Relaxed crystal structures

Ti5Be3 (P4/mmm), relaxed in r2SCAN:
{"group": "P4/mmm", "cell": {"a": 2.922, "c": 13.038}, "sites": [["Ti", "1a", 0, 0, 0], ["Ti", "2g", 0, 0, 0.2331], ["Ti", "2h", 0.5, 0.5, 0.3797], ["Be", "1b", 0, 0, 0.5], ["Be", "2h", 0.5, 0.5, 0.1137]]}

Ti2GeH (I4/mcm), relaxed in r2SCAN:
{"group": "I4/mcm", "cell": {"a": 6.188, "c": 5.222}, "sites": [["Ti", "8h", 0.1587, 0.6587, 0], ["Ge", "4a", 0, 0, 0.25], ["H", "4b", 0, 0.5, 0.25]]}

ScTi2Al5 (I4/mmm), relaxed in r2SCAN:
{"group": "I4/mmm", "cell": {"a": 4.003, "c": 16.61}, "sites": [["Sc", "2a", 0, 0, 0], ["Ti", "4e", 0, 0, 0.2429], ["Al", "2b", 0, 0, 0.5], ["Al", "8g", 0, 0.5, 0.1289]]}

ScTi2Al5 (P4/mmm), relaxed in r2SCAN:
{"group": "P4/mmm", "cell": {"a": 3.996, "c": 8.388}, "sites": [["Sc", "1a", 0, 0, 0], ["Al", "1c", 0.5, 0.5, 0], ["Ti", "1b", 0, 0, 0.5], ["Ti", "1d", 0.5, 0.5, 0.5], ["Al", "4i", 0, 0.5, 0.2583]]}

ScTi2Al5 (P4/mmm), relaxed in PBEsol:
{"group": "P4/mmm", "cell": {"a": 3.978, "c": 8.329}, "sites": [["Sc", "1a", 0, 0, 0], ["Al", "1c", 0.5, 0.5, 0], ["Ti", "1b", 0, 0, 0.5], ["Ti", "1d", 0.5, 0.5, 0.5], ["Al", "4i", 0, 0.5, 0.2599]]}

Ti2GeH (P63/mmc), relaxed in r2SCAN:
{"group": "P6_3/mmc", "cell": {"a": 2.958, "c": 13.329}, "sites": [["Ti", "4f", "1/3", "2/3", 0.0908], ["Ge", "2d", "1/3", "2/3", 0.75], ["H", "2a", 0, 0, 0]]}
